Relaxed structures: Pm-3n Nb3Au(110) on F-43m ScNiBi(110)

2 cells of Nb3Au(110) on 3 of ScNiBi(110), with [1-10] along [1-1-2]; the film is strained by +3.1% and +3.1% in the plane and −3.4% along its normal. The learned potential PET-MAD placed the film on the substrate, for up to three pairs of terminations. DFT then relaxed up to 6 Å on each side of the interface, with the rest of the substrate held and the rest of the film rigid, and the same atoms of each slab alone.

The interface (16 Au, 33 Bi, 48 Nb, 33 Ni and 33 Sc atoms), relaxed in r2SCAN+rVV10:
163
Lattice="4.3807 6.1952 0 -8.7614 6.1952 0 0 0 50.4" pbc="T T F"
Bi -4.38 3.163 6.709
Bi 0.001 3.163 6.709
Bi -4.38 9.358 6.709
Sc -0.003 0.108 7.016
Sc -4.384 6.303 7.016
Sc -0.003 6.303 7.016
Ni -2.189 1.647 7.086
Ni -6.57 7.842 7.086
Ni -2.19 7.842 7.086
Sc -2.188 3.093 9.033
Sc -6.569 9.289 9.033
Sc -2.188 9.289 9.033
Ni -4.38 4.637 9.077
Ni 0 4.637 9.077
Bi -6.574 6.178 9.114
Bi -2.193 6.178 9.114
Bi 2.188 6.178 9.114
Ni -4.38 10.832 9.077
Sc 0 0.001 11.279
Ni -2.189 1.552 11.284
Bi -4.381 3.099 11.266
Bi 0 3.099 11.266
Sc -4.381 6.196 11.279
Sc 0 6.196 11.279
Ni -6.57 7.748 11.284
Ni -2.189 7.748 11.284
Bi -4.381 9.294 11.266
Sc -2.19 3.098 13.45
Sc 2.19 3.098 13.45
Ni -4.381 4.646 13.45
Ni 0 4.646 13.45
Bi -6.571 6.195 13.45
Bi -2.19 6.195 13.45
Bi 2.19 6.195 13.45
Sc -2.19 9.293 13.45
Ni -4.381 10.842 13.45
Sc 0 0 15.641
Ni -2.19 1.549 15.641
Bi -4.381 3.098 15.641
Bi 0 3.098 15.641
Sc -4.381 6.195 15.641
Sc 0 6.195 15.641
Ni -6.571 7.744 15.641
Ni -2.19 7.744 15.641
Bi -4.381 9.293 15.641
Sc -2.19 3.098 17.831
Sc 2.19 3.098 17.831
Ni -4.381 4.646 17.831
Ni 0 4.646 17.831
Bi -6.571 6.195 17.831
Bi -2.19 6.195 17.831
Bi 2.19 6.195 17.831
Sc -2.19 9.293 17.831
Ni -4.381 10.842 17.831
Sc 0 0 20.021
Ni -2.19 1.549 20.021
Bi -4.381 3.098 20.021
Bi 0 3.098 20.021
Sc -4.381 6.195 20.021
Sc 0 6.195 20.021
Ni -6.571 7.744 20.021
Ni -2.19 7.744 20.021
Bi -4.381 9.293 20.021
Sc -2.19 3.098 22.212
Sc 2.19 3.098 22.212
Ni -4.381 4.646 22.212
Ni 0 4.646 22.212
Bi -6.571 6.195 22.212
Bi -2.19 6.195 22.212
Bi 2.19 6.195 22.212
Sc -2.19 9.293 22.212
Ni -4.381 10.842 22.212
Ni -2.188 1.552 24.41
Bi 0.002 3.099 24.401
Sc -4.37 6.19 24.383
Sc 0.007 6.201 24.4
Sc 4.372 6.198 24.375
Ni -2.191 7.748 24.4
Ni -6.568 7.77 24.363
Bi -4.38 9.289 24.395
Bi 0.009 9.285 24.39
Ni -0.001 4.688 26.504
Bi -6.563 6.2 26.486
Ni -4.378 10.86 26.514
Sc -2.226 3.067 26.634
Ni -4.365 4.607 26.571
Bi -2.212 6.203 26.588
Bi 2.222 6.209 26.617
Sc -6.549 9.28 26.645
Sc -2.149 9.294 26.589
Sc -4.527 6.289 28.647
Sc -0.006 6.336 28.64
Bi -0.038 3.183 28.707
Sc -8.593 6.367 28.685
Bi -4.255 9.535 28.803
Bi -4.393 3.197 28.942
Ni -2.245 7.698 28.922
Ni 2.234 7.683 29.144
Ni -6.617 6.484 30.293
Nb -6.547 9.068 30.716
Nb -2.095 6.072 30.954
Nb 0.186 4.694 31.133
Nb -4.193 7.75 31.097
Nb -0.42 1.534 31.375
Nb 0.817 7.746 31.407
Nb -4.954 4.796 31.479
Nb -3.604 10.962 31.493
Au -2.143 3.772 32.415
Au 2.49 5.358 32.426
Au -1.873 8.563 32.412
Au -6.481 7.034 32.733
Nb 0.576 3.087 33.32
Nb -0.32 6.318 33.322
Nb -4.683 9.342 33.318
Nb -3.697 6.134 33.366
Nb -2.064 1.488 34.173
Nb -6.443 4.613 34.245
Nb -4.187 3.126 34.283
Nb -8.626 6.184 34.316
Nb -1.486 4.654 35.146
Nb 1.787 4.646 35.158
Nb -5.829 7.831 35.246
Nb -2.603 7.784 35.16
Au 0.139 2.35 36.057
Au -4.242 5.448 36.057
Au 0.139 6.995 36.056
Au -4.242 10.093 36.056
Nb -2.615 3.109 36.911
Nb -6.996 6.207 36.911
Nb 2.89 6.24 36.912
Nb -1.491 9.338 36.912
Nb 0.135 4.672 37.835
Nb -2.053 6.224 37.836
Nb -4.246 7.77 37.835
Nb -6.434 9.322 37.836
Nb -0.42 1.555 38.757
Nb -4.801 4.652 38.757
Nb 0.698 7.79 38.754
Nb -3.683 10.888 38.754
Au -2.043 3.902 39.61
Au 2.323 5.439 39.609
Au -6.424 7 39.61
Au -2.058 8.537 39.609
Nb 0.73 3.185 40.53
Nb -0.454 6.166 40.528
Nb -3.651 6.283 40.53
Nb -4.834 9.264 40.528
Nb -2.054 1.573 41.346
Nb -4.243 3.123 41.346
Nb -6.435 4.67 41.346
Nb -8.624 6.22 41.346
Nb -1.543 4.629 42.314
Nb 1.818 4.724 42.322
Nb -5.924 7.726 42.314
Nb -2.563 7.822 42.322
Au 0.176 2.396 43.137
Au -4.205 5.494 43.137
Au 0.106 6.94 43.14
Au -4.275 10.038 43.14
Nb -2.694 2.976 43.773
Nb -7.074 6.073 43.773
Nb 2.982 6.357 43.781
Nb -1.399 9.455 43.781

The strained slab of Pm-3n Nb3Au(110) alone (16 Au and 48 Nb atoms), relaxed in r2SCAN+rVV10:
64
Lattice="4.3807 6.1952 0 -8.7614 6.1952 0 0 0 25.92" pbc="T T F"
Nb 0.137 4.659 6.632
Nb -2.043 6.22 6.625
Nb -4.22 7.784 6.615
Nb -6.411 9.312 6.622
Nb -0.369 1.585 7.214
Nb -4.779 4.707 7.223
Nb 0.7 7.732 7.222
Nb -3.712 10.856 7.213
Au -2.138 3.772 7.894
Au 2.419 5.559 7.895
Au -6.495 6.877 7.893
Au -1.945 8.667 7.893
Nb 0.696 3.113 8.873
Nb -3.682 6.213 8.874
Nb -0.391 6.228 8.876
Nb -4.764 9.322 8.871
Nb -2.039 1.571 9.816
Nb -4.228 3.112 9.83
Nb -6.402 4.674 9.817
Nb -8.605 6.212 9.811
Nb -1.51 4.625 10.697
Nb 1.83 4.702 10.7
Nb -5.892 7.727 10.698
Nb -2.549 7.801 10.701
Au 0.161 2.341 11.608
Au -4.22 5.439 11.608
Au 0.161 6.986 11.608
Au -4.22 10.084 11.608
Nb -2.593 3.101 12.463
Nb -6.974 6.199 12.463
Nb 2.912 6.231 12.464
Nb -1.469 9.329 12.464
Nb 0.157 4.664 13.387
Nb -2.031 6.216 13.388
Nb -4.224 7.761 13.387
Nb -6.412 9.313 13.388
Nb -0.398 1.546 14.309
Nb -4.779 4.644 14.309
Nb 0.72 7.782 14.306
Nb -3.661 10.88 14.306
Au -2.021 3.894 15.162
Au 2.345 5.43 15.161
Au -6.402 6.991 15.162
Au -2.035 8.528 15.161
Nb 0.752 3.176 16.082
Nb -0.432 6.158 16.08
Nb -3.628 6.274 16.082
Nb -4.812 9.255 16.08
Nb -2.032 1.564 16.898
Nb -4.221 3.114 16.898
Nb -6.413 4.662 16.898
Nb -8.602 6.212 16.898
Nb -1.521 4.62 17.866
Nb 1.84 4.715 17.874
Nb -5.902 7.718 17.866
Nb -2.541 7.813 17.874
Au 0.198 2.388 18.688
Au -4.183 5.485 18.688
Au 0.128 6.932 18.692
Au -4.252 10.029 18.692
Nb -2.671 2.967 19.325
Nb -7.052 6.065 19.325
Nb 3.004 6.349 19.333
Nb -1.376 9.446 19.333

The interface (16 Au, 33 Bi, 48 Nb, 33 Ni and 33 Sc atoms), relaxed in r2SCAN+rVV10:
163
Lattice="4.3807 6.1952 0 -8.7614 6.1952 0 0 0 51.2" pbc="T T F"
Bi -4.38 3.163 6.871
Bi 0.001 3.163 6.871
Bi -4.38 9.358 6.871
Sc -0.003 0.108 7.178
Ni -2.189 1.647 7.248
Sc -4.384 6.303 7.178
Sc -0.003 6.303 7.178
Ni -6.57 7.842 7.248
Ni -2.19 7.842 7.248
Sc -2.188 3.093 9.195
Ni -4.38 4.637 9.239
Ni 0 4.637 9.239
Sc -6.569 9.289 9.195
Sc -2.188 9.289 9.195
Ni -4.38 10.832 9.239
Bi -6.574 6.178 9.276
Bi -2.193 6.178 9.276
Bi 2.188 6.178 9.276
Sc 0 0.001 11.441
Ni -2.189 1.552 11.446
Bi -4.381 3.099 11.428
Bi 0 3.099 11.428
Sc -4.381 6.196 11.441
Sc 0 6.196 11.441
Ni -6.57 7.748 11.446
Ni -2.189 7.748 11.446
Bi -4.381 9.294 11.428
Sc -2.19 3.098 13.612
Sc 2.19 3.098 13.612
Ni -4.381 4.646 13.612
Ni 0 4.646 13.612
Bi -6.571 6.195 13.612
Bi -2.19 6.195 13.612
Bi 2.19 6.195 13.612
Sc -2.19 9.293 13.612
Ni -4.381 10.842 13.612
Sc 0 0 15.803
Ni -2.19 1.549 15.803
Bi -4.381 3.098 15.803
Bi 0 3.098 15.803
Sc -4.381 6.195 15.803
Sc 0 6.195 15.803
Ni -6.571 7.744 15.803
Ni -2.19 7.744 15.803
Bi -4.381 9.293 15.803
Sc -2.19 3.098 17.993
Sc 2.19 3.098 17.993
Ni -4.381 4.646 17.993
Ni 0 4.646 17.993
Bi -6.571 6.195 17.993
Bi -2.19 6.195 17.993
Bi 2.19 6.195 17.993
Sc -2.19 9.293 17.993
Ni -4.381 10.842 17.993
Sc 0 0 20.183
Ni -2.19 1.549 20.183
Bi -4.381 3.098 20.183
Bi 0 3.098 20.183
Sc -4.381 6.195 20.183
Sc 0 6.195 20.183
Ni -6.571 7.744 20.183
Ni -2.19 7.744 20.183
Bi -4.381 9.293 20.183
Sc -2.19 3.098 22.374
Sc 2.19 3.098 22.374
Ni -4.381 4.646 22.374
Ni 0 4.646 22.374
Bi -6.571 6.195 22.374
Bi -2.19 6.195 22.374
Bi 2.19 6.195 22.374
Sc -2.19 9.293 22.374
Ni -4.381 10.842 22.374
Sc -4.381 6.173 24.543
Ni -6.57 7.748 24.533
Ni -2.191 7.747 24.538
Bi -4.378 9.288 24.517
Sc -0.007 0.011 24.571
Ni -2.195 1.551 24.586
Bi -0.015 3.097 24.576
Sc 0.005 6.181 24.572
Bi 0.015 9.279 24.564
Ni -4.39 4.627 26.712
Bi -6.508 6.203 26.723
Bi -2.219 6.183 26.722
Sc -6.524 9.346 26.657
Sc -2.247 9.266 26.678
Ni -4.356 10.882 26.68
Ni -0.014 4.647 26.774
Bi 2.133 6.24 26.816
Sc -2.16 3.099 26.872
Ni -6.457 7.876 28.692
Sc 0.007 0.02 28.808
Bi -0.234 9.239 28.846
Bi -4.339 9.325 28.959
Bi 0.275 3.233 29.062
Sc -4.112 6.238 29.086
Sc -0.349 6.162 29.087
Ni 2.173 7.673 29.154
Au -2.254 3.994 30.378
Ni -2.199 8.407 30.637
Au -6.576 6.516 30.706
Nb -0.651 1.533 31.29
Nb 0.586 7.631 31.274
Nb -4.878 4.492 31.369
Nb -3.909 10.638 31.457
Nb -6.524 9.198 31.968
Nb -0.001 4.549 32.081
Nb -2.168 6.153 32.075
Nb -4.339 7.619 32.144
Nb -2.739 2.906 33.033
Nb 2.731 5.997 32.953
Nb -1.642 9.204 33.029
Nb -7.221 5.994 33.245
Au 0.004 2.17 33.943
Au 0.013 6.852 33.938
Au -4.358 5.251 33.972
Au -4.397 9.893 34.032
Nb 1.615 4.47 34.721
Nb -1.603 4.561 34.737
Nb -6.001 7.639 34.739
Nb -2.744 7.553 34.747
Nb 2.182 7.611 35.695
Nb -4.397 12.247 35.743
Nb 0.01 9.124 35.751
Nb -2.179 10.694 35.754
Nb 0.551 2.971 36.647
Nb -0.567 6.028 36.65
Nb -3.829 6.068 36.647
Nb -4.948 9.126 36.65
Au -2.198 3.726 37.505
Au 2.183 5.273 37.504
Au -6.579 6.823 37.505
Au -2.198 8.37 37.504
Nb -0.572 1.387 38.359
Nb -4.952 4.485 38.359
Nb 0.553 7.616 38.36
Nb -3.828 10.713 38.36
Nb -0.01 4.502 39.284
Nb -2.202 6.048 39.283
Nb -4.39 7.6 39.284
Nb -6.583 9.146 39.283
Nb 2.732 6.062 40.249
Nb -1.648 9.16 40.249
Nb -2.739 2.958 40.286
Nb -7.119 6.056 40.286
Au -0.007 2.175 40.983
Au -4.387 5.273 40.983
Au -0.029 6.797 41.006
Au -4.41 9.894 41.006
Nb 1.553 4.391 41.93
Nb -2.828 7.489 41.93
Nb -1.617 4.55 42.139
Nb -5.998 7.648 42.139
Nb 2.187 7.61 42.745
Nb -0.006 9.158 42.739
Nb -2.193 10.707 42.745
Nb -4.386 12.255 42.739
Nb 0.456 2.85 43.602
Nb -3.925 5.947 43.602
Nb -0.472 6.165 43.685
Nb -4.853 9.262 43.685
Au 2.138 5.208 44.399
Au -2.243 8.306 44.399

The strained slab of Pm-3n Nb3Au(110) alone (16 Au and 48 Nb atoms), relaxed in r2SCAN+rVV10:
64
Lattice="4.3807 6.1952 0 -8.7614 6.1952 0 0 0 26.88" pbc="T T F"
Au -2.272 3.667 6.535
Au -6.655 6.762 6.535
Nb -0.448 1.602 7.226
Nb -4.827 4.7 7.226
Nb 0.404 7.424 7.323
Nb -3.977 10.523 7.323
Nb -0.011 4.51 8.171
Nb -2.2 6.063 8.171
Nb -4.393 7.609 8.171
Nb -6.58 9.16 8.169
Nb 2.755 6.095 8.777
Nb -1.625 9.193 8.776
Nb -2.84 2.821 8.987
Nb -7.22 5.918 8.988
Au -0.057 2.107 9.91
Au -4.438 5.205 9.911
Au -0.002 6.842 9.953
Au -4.383 9.939 9.953
Nb 1.596 4.455 10.639
Nb -2.784 7.553 10.64
Nb -1.64 4.52 10.68
Nb -6.022 7.617 10.681
Nb 2.162 7.596 11.675
Nb -0.02 9.132 11.677
Nb -2.219 10.694 11.675
Nb -4.401 12.23 11.677
Nb 0.528 2.958 12.578
Nb -0.59 6.016 12.581
Nb -3.852 6.056 12.578
Nb -4.971 9.113 12.581
Au -2.221 3.713 13.436
Au 2.16 5.261 13.435
Au -6.602 6.811 13.436
Au -2.221 8.358 13.435
Nb -0.595 1.375 14.29
Nb -4.975 4.473 14.29
Nb 0.53 7.603 14.291
Nb -3.851 10.701 14.291
Nb -0.032 4.49 15.215
Nb -2.225 6.036 15.214
Nb -4.413 7.588 15.215
Nb -6.606 9.133 15.214
Nb -2.762 2.946 16.217
Nb -7.142 6.043 16.217
Nb 2.709 6.05 16.18
Nb -1.671 9.148 16.18
Au -0.029 2.163 16.914
Au -4.41 5.261 16.914
Au -0.052 6.785 16.937
Au -4.432 9.882 16.937
Nb 1.53 4.379 17.861
Nb -2.851 7.477 17.861
Nb -1.64 4.538 18.07
Nb -6.021 7.636 18.07
Nb 2.164 7.597 18.676
Nb -0.029 9.145 18.671
Nb -2.216 10.695 18.676
Nb -4.409 12.243 18.671
Nb 0.433 2.837 19.533
Nb -3.948 5.935 19.533
Nb -0.495 6.152 19.616
Nb -4.875 9.25 19.616
Au 2.115 5.196 20.33
Au -2.266 8.294 20.33

The interface (16 Au, 33 Bi, 48 Nb, 33 Ni and 33 Sc atoms), relaxed in r2SCAN+rVV10:
163
Lattice="4.3807 6.1952 0 -8.7614 6.1952 0 0 0 50.4" pbc="T T F"
Bi -4.38 3.163 6.765
Bi 0.001 3.163 6.765
Bi -4.38 9.358 6.765
Sc -0.003 0.108 7.072
Ni -2.189 1.647 7.143
Sc -4.384 6.303 7.072
Sc -0.003 6.303 7.072
Ni -6.57 7.842 7.143
Ni -2.19 7.842 7.143
Sc -2.188 3.093 9.089
Ni -4.38 4.637 9.133
Ni 0 4.637 9.133
Sc -6.569 9.289 9.089
Sc -2.188 9.289 9.089
Ni -4.38 10.832 9.133
Bi -6.574 6.178 9.17
Bi -2.193 6.178 9.17
Bi 2.188 6.178 9.17
Sc 0 0.001 11.335
Ni -2.189 1.552 11.341
Bi -4.381 3.099 11.322
Bi 0 3.099 11.322
Sc -4.381 6.196 11.335
Sc 0 6.196 11.335
Ni -6.57 7.748 11.341
Ni -2.189 7.748 11.341
Bi -4.381 9.294 11.322
Sc -2.19 3.098 13.506
Sc 2.19 3.098 13.506
Ni -4.381 4.646 13.506
Ni 0 4.646 13.506
Bi -6.571 6.195 13.506
Bi -2.19 6.195 13.506
Bi 2.19 6.195 13.506
Sc -2.19 9.293 13.506
Ni -4.381 10.842 13.506
Sc 0 0 15.697
Ni -2.19 1.549 15.697
Bi -4.381 3.098 15.697
Bi 0 3.098 15.697
Sc -4.381 6.195 15.697
Sc 0 6.195 15.697
Ni -6.571 7.744 15.697
Ni -2.19 7.744 15.697
Bi -4.381 9.293 15.697
Sc -2.19 3.098 17.887
Sc 2.19 3.098 17.887
Ni -4.381 4.646 17.887
Ni 0 4.646 17.887
Bi -6.571 6.195 17.887
Bi -2.19 6.195 17.887
Bi 2.19 6.195 17.887
Sc -2.19 9.293 17.887
Ni -4.381 10.842 17.887
Sc 0 0 20.077
Ni -2.19 1.549 20.077
Bi -4.381 3.098 20.077
Bi 0 3.098 20.077
Sc -4.381 6.195 20.077
Sc 0 6.195 20.077
Ni -6.571 7.744 20.077
Ni -2.19 7.744 20.077
Bi -4.381 9.293 20.077
Sc -2.19 3.098 22.268
Sc 2.19 3.098 22.268
Ni -4.381 4.646 22.268
Ni 0 4.646 22.268
Bi -6.571 6.195 22.268
Bi -2.19 6.195 22.268
Bi 2.19 6.195 22.268
Sc -2.19 9.293 22.268
Ni -4.381 10.842 22.268
Sc -4.341 6.192 24.439
Ni -6.576 7.761 24.411
Bi -4.373 9.285 24.443
Bi -0.017 9.283 24.439
Ni -2.191 1.549 24.462
Bi 0.009 3.102 24.461
Sc -0.003 6.191 24.473
Sc 4.35 6.193 24.469
Ni -2.187 7.746 24.468
Ni -4.358 4.675 26.528
Bi -6.549 6.142 26.516
Sc -2.207 3.155 26.595
Sc -6.504 9.308 26.616
Ni 0.019 4.657 26.66
Bi -2.12 6.223 26.72
Bi 2.131 6.223 26.71
Sc -2.288 9.257 26.707
Ni -4.396 10.833 26.652
Ni -6.454 7.661 28.563
Bi -0.1 9.326 28.684
Ni -2.301 1.681 28.793
Bi 0.041 3.084 28.763
Sc -4.287 6.285 28.771
Sc -4.352 12.364 28.79
Bi -4.395 9.318 29.165
Sc 0.11 6.186 29.432
Ni -2.161 7.674 30.092
Nb -2.622 4.4 30.663
Nb -5.961 4.665 30.735
Nb -7.076 7.598 30.844
Nb -1.287 1.528 30.987
Au 0.249 3.961 31.47
Au 0.099 8.303 31.513
Au -4.226 6.816 31.581
Au -4.274 11.445 31.57
Nb -1.556 6.097 32.31
Nb -2.625 9.113 32.331
Nb -5.862 9.255 32.407
Nb 1.766 6.097 32.465
Nb -2.108 3.092 33.216
Nb -4.294 4.477 33.235
Nb 0.085 1.459 33.321
Nb -6.385 6.035 33.27
Nb 0.699 4.567 34.168
Nb -0.493 7.612 34.164
Nb -3.689 7.724 34.235
Nb -4.884 10.672 34.252
Au -2.113 5.344 35.056
Au 2.274 6.904 35.097
Au -6.464 8.388 35.081
Au -2.081 9.987 35.066
Nb -3.724 3.029 35.948
Nb -0.468 2.996 35.947
Nb -8.105 6.126 35.948
Nb -4.848 6.093 35.947
Nb 2.282 4.559 36.87
Nb 0.095 6.11 36.871
Nb -2.098 7.656 36.87
Nb -4.286 9.208 36.871
Nb -1.535 1.481 37.79
Nb -2.653 4.539 37.792
Nb -5.916 4.579 37.79
Nb -7.034 7.636 37.792
Au 0.096 3.784 38.647
Au -4.284 6.881 38.647
Au 0.096 8.432 38.647
Au -4.285 11.529 38.647
Nb -1.56 6.092 39.547
Nb 1.75 6.129 39.547
Nb -5.94 9.19 39.547
Nb -2.63 9.226 39.547
Nb 0.096 1.46 40.419
Nb -2.095 3.006 40.42
Nb -4.284 4.558 40.419
Nb -6.475 6.103 40.42
Nb 0.639 4.55 41.328
Nb -3.741 7.647 41.328
Nb -0.436 7.66 41.326
Nb -4.816 10.758 41.326
Au -2.141 5.263 42.309
Au 2.338 6.94 42.314
Au -6.521 8.361 42.309
Au -2.043 10.037 42.314
Nb -3.708 3.043 42.912
Nb -0.482 2.977 42.912
Nb -8.088 6.14 42.912
Nb -4.863 6.075 42.912
Nb 2.29 4.551 43.657
Nb 0.092 6.104 43.663
Nb -2.091 7.648 43.657
Nb -4.288 9.202 43.663

The strained slab of Pm-3n Nb3Au(110) alone (16 Au and 48 Nb atoms), relaxed in r2SCAN+rVV10:
64
Lattice="4.3807 6.1952 0 -8.7614 6.1952 0 0 0 25.92" pbc="T T F"
Nb -5.815 4.674 6.631
Nb -7.014 7.489 6.646
Nb -1.397 1.58 6.676
Nb -2.748 4.468 6.658
Au 0.186 3.858 7.219
Au -4.189 6.968 7.215
Au 0.076 8.351 7.22
Au -4.305 11.446 7.217
Nb -1.495 6.114 8.058
Nb 1.757 6.096 8.057
Nb -5.893 9.224 8.056
Nb -2.615 9.19 8.06
Nb 0.124 1.454 8.942
Nb -2.06 3.004 8.94
Nb -4.243 4.562 8.942
Nb -6.438 6.114 8.941
Nb 0.739 4.642 9.906
Nb -0.491 7.579 9.903
Nb -3.646 7.744 9.895
Nb -4.847 10.656 9.902
Au -2.087 5.295 10.759
Au 2.343 6.914 10.757
Au -6.473 8.392 10.76
Au -2.031 10.022 10.761
Nb -3.691 3.027 11.629
Nb -0.435 2.994 11.628
Nb -8.072 6.125 11.629
Nb -4.816 6.092 11.628
Nb 2.315 4.557 12.552
Nb 0.127 6.109 12.553
Nb -2.066 7.655 12.552
Nb -4.254 9.207 12.553
Nb -1.502 1.48 13.471
Nb -2.621 4.537 13.474
Nb -5.883 4.578 13.471
Nb -7.001 7.635 13.474
Au 0.129 3.782 14.328
Au -4.252 6.88 14.328
Au 0.129 8.43 14.329
Au -4.252 11.528 14.329
Nb -1.527 6.091 15.229
Nb 1.783 6.127 15.229
Nb -5.908 9.188 15.229
Nb -2.598 9.225 15.229
Nb 0.129 1.459 16.1
Nb -2.062 3.004 16.101
Nb -4.252 4.556 16.1
Nb -6.443 6.102 16.101
Nb 0.672 4.548 17.009
Nb -3.709 7.646 17.009
Nb -0.403 7.659 17.008
Nb -4.784 10.757 17.008
Au -2.108 5.262 17.99
Au 2.37 6.938 17.995
Au -6.489 8.36 17.99
Au -2.01 10.036 17.995
Nb -3.675 3.041 18.594
Nb -0.449 2.976 18.593
Nb -8.056 6.139 18.594
Nb -4.83 6.073 18.593
Nb 2.322 4.549 19.339
Nb 0.125 6.103 19.344
Nb -2.058 7.647 19.339
Nb -4.256 9.201 19.344
